Relaxed point defects in Ga7Te10 (R32)

Each is one defect in a periodic cell, named by the atoms that it adds and removes. Nearby atoms may have rearranged, and its site needn't be the most stable one. Unless it was free, the lattice is the bulk crystal's, which may come from another functional.

One interstitial As atom (AsGa28Te40, charge -3), loosely relaxed in r2SCAN+rVV10:
69
Lattice="-7.1944 -12.461 0 -14.3887 0 0 0 -8.3073 -11.9242" pbc="T T T"
Te -5.911 -8.323 -11.883
Te -14.324 -16.651 -11.809
Te -17.305 -19.177 -10.781
Ga -14.649 -19.014 -10.779
Te -10.774 -17.764 -10.765
Ga -16.315 -15.275 -10.789
Te -15.129 -12.89 -10.751
Ga -11.828 -15.258 -10.721
Ga -14.36 -8.396 -10.706
Ga -8.314 -16.793 -10.546
Ga -2.995 -11.493 -10.49
Ga -10.205 -9.363 -10.467
As -10.068 -13.558 -10.276
Te -20.893 -18.49 -9.652
Te -12.624 -10.174 -9.705
Te -2.37 -8.993 -9.681
Te -8.175 -14.768 -8.906
Te -4.751 -12.485 -8.896
Te -8.418 -10.363 -8.922
Te -16.833 -16.001 -8.244
Te -12.75 -14.849 -8.201
Te -6.599 -6.544 -8.226
Ga -17.34 -13.533 -7.406
Ga -8.396 -8.298 -7.412
Ga -10.265 -15.506 -7.272
Ga -14.443 -16.618 -7.194
Ga -16.352 -9.743 -7.16
Ga -12.168 -9.387 -7.171
Ga -14.679 -5.927 -7.16
Te -15.109 -12.081 -7.11
Te -10.777 -7.12 -7.112
Te -2.909 -5.799 -7.129
Te -20.381 -16.541 -6.102
Te -11.371 -11.599 -6.059
Te -14.372 -8.341 -6.037
Te -7.188 -12.452 -5.916
Te -4.199 -9.286 -5.941
Ga -7.481 -14.857 -4.774
Te -17.96 -13.74 -4.796
Ga -4.962 -11.486 -4.795
Ga -9.181 -11.056 -4.77
Te -7.928 -8.715 -4.804
Ga -7.265 -4.2 -4.73
Te -10.11 -14.942 -4.582
Ga -15.599 -12.499 -4.5
Ga -10.158 -7.259 -4.475
Ga -3.006 -5.146 -4.523
Te -13.77 -14.264 -3.711
Te -5.426 -5.905 -3.735
Te -9.553 -4.861 -3.566
Te -11.925 -8.606 -3.179
Te -15.552 -6.131 -3.032
Te -15.581 -10.451 -2.943
Te -5.399 -10.714 -2.269
Te -13.722 -2.348 -2.291
Te -9.559 -11.791 -2.227
Ga -17.376 -11.512 -1.45
Ga -10.167 -9.309 -1.439
Ga -15.555 -4.107 -1.436
Ga -7.164 -12.444 -1.247
Te -7.971 -7.844 -1.179
Ga -4.935 -5.145 -1.22
Te -3.53 -2.892 -1.183
Ga -7.369 -1.781 -1.162
Te -10.036 -1.702 -1.13
Te -12.122 -5.446 -0.924
Ga -9.411 -5.552 -0.729
Te -18.597 -7.353 -0.061
Te -7.064 -4.143 -0.058

One interstitial As atom (AsGa28Te40, charge -1), relaxed in r2SCAN+rVV10:
69
Lattice="-7.1944 -12.461 0 -14.3887 0 0 0 -8.3073 -11.9242" pbc="T T T"
Te -14.412 -16.527 -11.922
Te -4.267 -15.605 -11.878
Ga -14.794 -19.005 -10.981
Te -4.933 -8.808 -10.955
Te -17.462 -19.065 -10.849
Te -10.786 -17.865 -10.79
Ga -12.17 -15.597 -10.795
Te -15.07 -12.881 -10.789
Ga -16.361 -15.178 -10.743
Ga -14.319 -8.271 -10.692
Ga -10.244 -9.258 -10.497
Ga -8.456 -16.611 -10.443
Ga -2.887 -11.39 -10.426
Te -12.616 -10.035 -9.659
Te -20.995 -18.337 -9.602
Te -2.161 -9.011 -9.47
Te -8.402 -10.279 -9.04
Te -8.42 -14.551 -8.918
Te -4.688 -12.425 -8.926
Te -6.606 -6.563 -8.447
Te -12.61 -14.897 -8.254
Te -16.754 -15.97 -8.218
Ga -8.418 -8.235 -7.499
Ga -10.207 -15.631 -7.418
Ga -17.332 -13.519 -7.411
Ga -14.352 -16.686 -7.271
Ga -12.175 -9.315 -7.128
Te -10.786 -7.058 -7.102
Ga -14.672 -5.938 -7.08
Te -2.931 -5.827 -7.055
Te -15.072 -12.139 -7.012
Ga -16.264 -9.794 -6.966
Te -7.221 -12.471 -5.955
Te -11.382 -11.511 -6.018
Te -4.248 -9.312 -6.024
Te -13.157 -4.166 -5.953
Te -14.324 -8.319 -5.9
Te -7.899 -8.689 -4.906
Te -10.119 -14.975 -4.829
Ga -7.473 -14.868 -4.801
Te -18.015 -13.736 -4.836
Ga -5.018 -11.478 -4.832
Ga -9.153 -11.033 -4.784
Ga -7.156 -4.209 -4.789
Ga -15.632 -12.583 -4.457
Ga -10.131 -7.278 -4.512
Ga -3.014 -5.17 -4.471
Te -13.77 -14.294 -3.691
Te -9.534 -4.827 -3.712
Te -5.415 -5.892 -3.642
Te -15.821 -10.422 -3.061
Te -11.907 -8.337 -2.997
Te -15.6 -6.246 -3.002
Te -9.632 -11.789 -2.258
Te -5.55 -10.737 -2.325
Te -13.797 -2.407 -2.287
Ga -17.559 -11.487 -1.486
Ga -15.608 -4.191 -1.465
Ga -10.118 -9.317 -1.439
Ga -7.255 -12.49 -1.239
Ga -7.564 -1.641 -1.189
Te -7.894 -7.865 -1.1
Ga -9.111 -5.498 -1.142
Ga -4.964 -5.085 -1.12
Te -3.489 -2.885 -1.092
Te -10.248 -1.672 -1.137
As -13.684 -11.965 -0.814
Te -11.429 -5.104 -0.052
Te -7.175 -4.025 -0.018

One interstitial As atom (AsGa28Te40, charge +1), relaxed in r2SCAN+rVV10:
69
Lattice="-7.1944 -12.461 0 -14.3887 0 0 0 -8.3073 -11.9242" pbc="T T T"
Te -11.405 -13.414 -11.894
Te -17.296 -19.079 -10.843
Ga -14.644 -19.033 -10.774
Te -10.789 -17.874 -10.801
Ga -12.152 -15.613 -10.764
Te -15.064 -12.805 -10.816
Ga -16.169 -15.192 -10.749
Ga -14.372 -8.302 -10.74
Ga -2.927 -11.432 -10.546
Ga -10.22 -9.269 -10.464
Ga -8.465 -16.617 -10.44
As -5.392 -15.072 -9.87
Te -21.003 -18.349 -9.651
Te -12.628 -10.014 -9.669
Te -2.375 -8.988 -9.686
Te -4.771 -12.596 -9.027
Te -8.478 -14.592 -8.866
Te -8.454 -10.32 -8.934
Te -16.875 -16.005 -8.314
Te -12.674 -14.872 -8.261
Te -6.621 -6.507 -8.239
Ga -10.303 -15.633 -7.401
Ga -17.298 -13.564 -7.4
Ga -8.443 -8.248 -7.43
Ga -14.477 -16.565 -7.236
Ga -16.334 -9.761 -7.154
Te -15.094 -12.108 -7.106
Ga -12.208 -9.316 -7.119
Te -10.817 -7.064 -7.082
Ga -14.666 -5.896 -7.111
Te -2.92 -5.828 -7.063
Te -4.386 -9.504 -6.33
Te -11.48 -11.505 -5.951
Te -14.429 -8.322 -5.999
Te -7.244 -12.484 -5.946
Te -13.157 -4.234 -5.835
Te -10.145 -14.965 -4.818
Ga -7.494 -14.874 -4.821
Te -17.99 -13.747 -4.847
Ga -5.026 -11.512 -4.834
Ga -9.202 -11.046 -4.814
Te -7.939 -8.715 -4.844
Ga -7.262 -4.105 -4.78
Ga -15.646 -12.489 -4.511
Ga -10.163 -7.273 -4.497
Ga -3.074 -5.142 -4.505
Te -5.507 -5.877 -3.768
Te -13.804 -14.198 -3.696
Te -9.604 -4.815 -3.685
Te -15.668 -10.387 -3.043
Te -11.945 -8.309 -2.977
Te -15.765 -6.235 -2.905
Te -9.581 -11.787 -2.272
Te -5.415 -10.716 -2.329
Te -13.768 -2.376 -2.306
Ga -17.403 -11.471 -1.494
Ga -10.148 -9.334 -1.46
Ga -15.603 -4.093 -1.496
Ga -7.188 -12.434 -1.281
Ga -5.065 -5.006 -1.324
Ga -9.168 -5.578 -1.17
Te -3.571 -2.835 -1.168
Ga -7.457 -1.732 -1.174
Te -7.914 -7.905 -1.096
Te -10.1 -1.647 -1.113
Te -18.449 -7.181 -0.149
Te -13.126 -12.443 -0.036
Te -14.328 -8.328 -0.011
Te -7.203 -4.14 -0.048

One interstitial As atom (AsGa28Te40, charge +3), relaxed in r2SCAN+rVV10:
69
Lattice="-7.1944 -12.461 0 -14.3887 0 0 0 -8.3073 -11.9242" pbc="T T T"
Te -5.903 -8.301 -11.902
Te -4.356 -15.504 -11.716
Te -11.091 -13.471 -11.533
Te -10.797 -17.942 -10.865
Te -17.285 -19.085 -10.816
Ga -14.641 -19.024 -10.781
Ga -12.194 -15.695 -10.774
Te -15.083 -12.859 -10.793
Ga -14.366 -8.404 -10.775
Ga -16.283 -15.204 -10.715
Ga -8.456 -16.769 -10.636
Ga -2.923 -11.472 -10.491
Ga -10.2 -9.273 -10.463
Te -21.003 -18.4 -9.685
Te -12.6 -10.051 -9.668
Te -2.355 -9.007 -9.652
Te -8.336 -14.546 -9.209
As -5.52 -15.179 -9.04
Te -8.429 -10.336 -8.947
Te -4.748 -12.486 -8.777
Te -12.563 -14.896 -8.254
Te -6.563 -6.538 -8.26
Te -16.705 -15.928 -8.18
Ga -10.122 -15.634 -7.459
Ga -8.412 -8.258 -7.451
Ga -17.187 -13.491 -7.287
Ga -14.276 -16.646 -7.128
Te -15.011 -12.043 -7.053
Ga -16.279 -9.711 -7.105
Ga -12.16 -9.296 -7.139
Te -10.773 -7.044 -7.112
Ga -14.633 -5.938 -7.143
Te -2.873 -5.802 -7.11
Te -20.35 -16.437 -6.188
Te -4.313 -9.415 -6.242
Te -14.349 -8.281 -5.959
Te -7.191 -12.426 -5.931
Te -11.47 -11.472 -5.929
Te -10.079 -14.913 -4.903
Te -7.92 -8.687 -4.86
Ga -7.448 -14.781 -4.782
Te -17.929 -13.7 -4.777
Ga -4.963 -11.459 -4.797
Ga -9.184 -11.012 -4.823
Ga -7.195 -4.141 -4.661
Ga -15.549 -12.471 -4.455
Ga -10.15 -7.267 -4.523
Ga -3.012 -5.1 -4.531
Te -13.725 -14.213 -3.658
Te -5.396 -5.917 -3.708
Te -9.602 -4.81 -3.683
Te -15.615 -10.379 -2.99
Te -15.651 -6.169 -2.978
Te -11.943 -8.224 -2.95
Te -9.566 -11.836 -2.31
Te -5.39 -10.697 -2.297
Te -13.731 -2.412 -2.297
Ga -17.38 -11.461 -1.471
Ga -10.159 -9.383 -1.533
Ga -15.602 -4.097 -1.47
Ga -7.162 -12.439 -1.315
Te -7.881 -7.972 -1.235
Ga -9.1 -5.616 -1.214
Ga -5.025 -5.066 -1.234
Ga -7.438 -1.689 -1.16
Te -3.574 -2.875 -1.124
Te -10.078 -1.644 -1.112
Te -7.182 -4.129 -0.074
Te -14.403 -8.3 -0.012

One interstitial As atom (AsGa28Te40, charge -2, atomic moments summing to 0.6 μB), loosely relaxed in r2SCAN+rVV10:
69
Lattice="-7.1944 -12.461 0 -14.3887 0 0 0 -8.3073 -11.9242" pbc="T T T"
Te -5.907 -8.32 -11.877
Te -14.321 -16.643 -11.825
Te -17.293 -19.17 -10.787
Ga -14.638 -19.004 -10.78
Te -10.801 -17.763 -10.774
Ga -16.311 -15.275 -10.801
Ga -11.838 -15.249 -10.753
Te -15.128 -12.883 -10.772
Ga -14.358 -8.395 -10.706
Ga -8.346 -16.804 -10.5
Ga -2.98 -11.48 -10.484
Ga -10.199 -9.354 -10.457
As -10.104 -13.522 -10.3
Te -12.614 -10.159 -9.694
Te -2.372 -8.992 -9.682
Te -20.908 -18.487 -9.631
Te -8.257 -14.743 -8.858
Te -4.76 -12.482 -8.926
Te -8.41 -10.353 -8.916
Te -16.791 -15.981 -8.242
Te -12.704 -14.856 -8.2
Te -6.586 -6.543 -8.227
Ga -17.346 -13.521 -7.428
Ga -8.394 -8.282 -7.411
Ga -10.299 -15.617 -7.337
Ga -14.414 -16.622 -7.179
Ga -16.357 -9.744 -7.154
Ga -12.163 -9.384 -7.158
Te -15.116 -12.079 -7.101
Te -10.778 -7.113 -7.083
Ga -14.652 -5.949 -7.122
Te -2.898 -5.841 -7.102
Te -20.363 -16.53 -6.126
Te -11.365 -11.598 -6.059
Te -4.216 -9.293 -5.96
Te -14.373 -8.357 -6.012
Te -7.194 -12.44 -5.911
Ga -7.46 -14.852 -4.8
Te -17.965 -13.733 -4.826
Ga -4.967 -11.481 -4.794
Ga -9.188 -11.045 -4.762
Te -7.928 -8.712 -4.807
Te -10.101 -14.96 -4.734
Ga -7.256 -4.191 -4.716
Ga -15.603 -12.501 -4.495
Ga -10.16 -7.259 -4.458
Ga -3.006 -5.168 -4.502
Te -13.771 -14.252 -3.7
Te -5.423 -5.912 -3.73
Te -9.551 -4.858 -3.562
Te -11.923 -8.608 -3.16
Te -15.538 -6.145 -3.029
Te -15.583 -10.451 -2.944
Te -5.394 -10.715 -2.27
Te -13.734 -2.353 -2.308
Te -9.561 -11.795 -2.221
Ga -15.555 -4.11 -1.452
Ga -17.377 -11.513 -1.449
Ga -10.157 -9.319 -1.434
Ga -7.161 -12.444 -1.249
Ga -4.944 -5.163 -1.212
Te -3.535 -2.911 -1.171
Ga -7.371 -1.768 -1.151
Te -7.97 -7.84 -1.114
Te -10.038 -1.701 -1.115
Te -12.115 -5.426 -0.948
Ga -9.405 -5.543 -0.737
Te -7.077 -4.144 -0.066
Te -18.603 -7.359 -0.043

One interstitial As atom (AsGa28Te40, atomic moments summing to 0.6 μB), loosely relaxed in r2SCAN+rVV10:
69
Lattice="-7.1944 -12.461 0 -14.3887 0 0 0 -8.3073 -11.9242" pbc="T T T"
Te -4.292 -15.593 -11.85
Te -4.812 -8.805 -11.217
Ga -14.787 -18.994 -10.958
Te -17.442 -19.067 -10.86
Te -10.794 -17.858 -10.809
Ga -12.192 -15.601 -10.799
Te -15.055 -12.878 -10.768
Ga -16.375 -15.176 -10.739
Ga -14.324 -8.266 -10.68
Ga -10.263 -9.262 -10.49
Ga -8.437 -16.632 -10.427
Ga -2.863 -11.426 -10.369
Te -20.98 -18.34 -9.587
Te -12.632 -10.046 -9.642
Te -2.167 -9.02 -9.432
Te -8.361 -10.254 -9.087
Te -8.425 -14.556 -8.928
Te -4.699 -12.456 -8.913
Te -6.61 -6.573 -8.441
Te -12.602 -14.883 -8.261
Te -16.75 -15.982 -8.217
Ga -8.423 -8.252 -7.49
Ga -10.205 -15.63 -7.42
Ga -17.32 -13.528 -7.404
Ga -14.334 -16.664 -7.273
Ga -12.18 -9.313 -7.111
Te -10.781 -7.062 -7.096
Ga -14.657 -5.938 -7.063
Te -15.07 -12.133 -7.01
Te -2.916 -5.823 -7.037
Ga -16.266 -9.792 -6.903
Te -7.222 -12.473 -5.978
Te -11.383 -11.522 -6.04
Te -4.253 -9.317 -5.991
Te -14.324 -8.31 -5.866
Te -13.149 -4.175 -5.923
Te -7.9 -8.693 -4.902
Te -10.117 -14.961 -4.834
Ga -7.473 -14.86 -4.82
Te -18.014 -13.748 -4.841
Ga -5.03 -11.495 -4.831
Ga -9.157 -11.034 -4.808
Ga -7.151 -4.226 -4.784
Ga -15.633 -12.595 -4.462
Ga -10.136 -7.279 -4.504
Ga -3.029 -5.142 -4.464
Te -13.772 -14.298 -3.695
Te -9.532 -4.829 -3.71
Te -5.415 -5.906 -3.635
Te -15.816 -10.436 -3.054
Te -11.92 -8.348 -3
Te -15.643 -6.22 -2.958
Te -9.622 -11.788 -2.289
Te -5.559 -10.722 -2.33
Te -13.795 -2.378 -2.295
Ga -17.581 -11.491 -1.494
Ga -10.119 -9.322 -1.458
Ga -15.546 -4.162 -1.441
Ga -7.259 -12.471 -1.229
Ga -7.576 -1.641 -1.193
Te -7.9 -7.874 -1.085
Ga -9.119 -5.51 -1.144
Ga -4.993 -5.092 -1.116
Te -3.499 -2.894 -1.06
Te -10.244 -1.672 -1.133
As -13.737 -11.887 -0.917
Te -11.435 -5.117 -0.058
Te -14.429 -8.222 -0.013
Te -7.192 -4.025 -0.009

One interstitial As atom (AsGa28Te40, charge +2, atomic moments summing to 0.5 μB), relaxed in r2SCAN+rVV10:
69
Lattice="-7.1944 -12.461 0 -14.3887 0 0 0 -8.3073 -11.9242" pbc="T T T"
Te -18.537 -15.498 -11.909
Te -11.382 -13.419 -11.887
Te -5.896 -8.316 -11.899
Te -17.272 -19.095 -10.806
Ga -14.624 -19.042 -10.758
Te -10.798 -17.896 -10.822
Ga -12.15 -15.624 -10.781
Te -15.042 -12.826 -10.793
Ga -14.352 -8.347 -10.752
Ga -16.163 -15.203 -10.71
Ga -8.482 -16.661 -10.496
Ga -2.886 -11.436 -10.507
Ga -10.196 -9.284 -10.437
Te -21.013 -18.363 -9.671
Te -12.605 -10.026 -9.646
Te -2.342 -8.989 -9.645
As -5.338 -15.087 -9.545
Te -8.498 -14.538 -9.012
Te -4.716 -12.515 -8.886
Te -8.427 -10.34 -8.915
Te -12.601 -14.871 -8.26
Te -16.723 -15.971 -8.217
Te -6.558 -6.545 -8.236
Ga -10.216 -15.639 -7.404
Ga -8.41 -8.259 -7.42
Ga -17.209 -13.533 -7.323
Ga -14.306 -16.62 -7.169
Te -15.032 -12.07 -7.052
Ga -16.285 -9.727 -7.1
Ga -12.159 -9.3 -7.109
Te -10.772 -7.047 -7.087
Ga -14.631 -5.899 -7.116
Te -2.884 -5.818 -7.064
Te -4.332 -9.456 -6.27
Te -20.325 -16.513 -6.083
Te -14.362 -8.282 -5.967
Te -7.2 -12.442 -5.925
Te -11.453 -11.493 -5.933
Te -10.095 -14.949 -4.836
Ga -7.451 -14.831 -4.81
Te -17.946 -13.724 -4.802
Ga -4.977 -11.481 -4.798
Ga -9.177 -11.027 -4.799
Te -7.917 -8.698 -4.83
Ga -7.19 -4.134 -4.707
Ga -15.577 -12.495 -4.457
Ga -10.144 -7.263 -4.499
Ga -3.01 -5.131 -4.494
Te -5.422 -5.91 -3.713
Te -9.573 -4.803 -3.694
Te -13.742 -14.22 -3.646
Te -15.617 -10.395 -2.997
Te -11.927 -8.296 -2.973
Te -15.686 -6.221 -2.912
Te -9.555 -11.808 -2.271
Te -5.384 -10.708 -2.291
Te -13.728 -2.4 -2.31
Ga -17.371 -11.471 -1.461
Ga -10.137 -9.355 -1.479
Ga -15.572 -4.1 -1.475
Ga -7.157 -12.449 -1.29
Ga -5.05 -5.02 -1.264
Ga -9.157 -5.589 -1.186
Te -7.897 -7.919 -1.128
Te -3.55 -2.861 -1.131
Te -10.067 -1.652 -1.088
Ga -7.426 -1.73 -1.13
Te -14.342 -8.335 -0.001
Te -7.199 -4.161 -0.019
